Relaxed crystal structures

Na2PO3 (P-31m), relaxed in r2SCAN+rVV10:
{"group": "P-31m", "cell": {"a": 5.22, "c": 5.963}, "sites": [["Na", "2c", "1/3", "2/3", 0], ["Na", "2d", "1/3", "2/3", 0.5], ["P", "2e", 0, 0, 0.1832], ["O", "6k", 0.2845, 0, 0.25]]}

NbO(PO4) (C2), relaxed in r2SCAN+rVV10:
{"group": "C2", "cell": {"a": 9.095, "b": 4.012, "c": 6.356, "beta": 134.46}, "sites": [["Nb", "2a", 0, 0.06, 0], ["P", "2b", 0, 0.7531, 0.5], ["O", "2a", 0, 0.5028, 0], ["O", "4c", 0.308, 0.0346, 0.2886], ["O", "4c", 0.9811, 0.977, 0.6755]]}

VO(PO4) (C2), relaxed in r2SCAN+rVV10:
{"group": "C2", "cell": {"a": 8.624, "b": 4.162, "c": 5.94, "beta": 134.2}, "sites": [["V", "2a", 0, 0.085, 0], ["P", "2b", 0, 0.7461, 0.5], ["O", "2a", 0, 0.4637, 0], ["O", "4c", 0.3028, 0.0299, 0.2655], ["O", "4c", 0.9636, 0.968, 0.6662]]}

TiP2O7 (R-3), relaxed in r2SCAN+rVV10:
{"group": "R-3", "cell": {"a": 4.992, "c": 18.664}, "sites": [["Ti", "3a", 0, 0, 0], ["P", "6c", 0, 0, 0.4161], ["O", "3b", 0, 0, 0.5], ["O", "18f", 0.2692, 0.3484, 0.0601]]}

TiP2O6 (R-3), relaxed in r2SCAN+rVV10:
{"group": "R-3", "cell": {"a": 5.028, "c": 15.816}, "sites": [["Ti", "3a", 0, 0, 0], ["P", "6c", 0, 0, 0.4312], ["O", "18f", 0.2654, 0.3476, 0.0709]]}

SnPO3 (P-3), relaxed in r2SCAN+rVV10:
{"group": "P-3", "cell": {"a": 5.068, "c": 7.703}, "sites": [["Sn", "2d", "1/3", "2/3", 0.3539], ["P", "2c", 0, 0, 0.1415], ["O", "6g", 0.272, 0.303, 0.1989]]}

TiP2O6 (R-3), relaxed in r2SCAN:
{"group": "R-3", "cell": {"a": 5.09, "c": 15.843}, "sites": [["Ti", "3a", 0, 0, 0], ["P", "6c", 0, 0, 0.431], ["O", "18f", 0.253, 0.3477, 0.0707]]}

TiP2O6 (P21/c), relaxed in r2SCAN+rVV10:
{"group": "P2_1/n", "cell": {"a": 5.022, "b": 5.92, "c": 7.659, "beta": 89.43}, "sites": [["Ti", "2d", 0, 0, 0.5], ["P", "4e", -0.0043, 0.1515, 0.0807], ["O", "4e", 0.1916, 0.3119, -0.0085], ["O", "4e", 0.7126, 0.2437, 0.0826], ["O", "4e", 0.0891, 0.0809, 0.2612]]}

TiP2O6 (P-31c), relaxed in r2SCAN+rVV10:
{"group": "P-31c", "cell": {"a": 5.004, "c": 10.569}, "sites": [["Ti", "2b", 0, 0, 0], ["P", "4f", "1/3", "2/3", 0.1466], ["O", "12i", 0.2705, 0.3479, 0.1061]]}
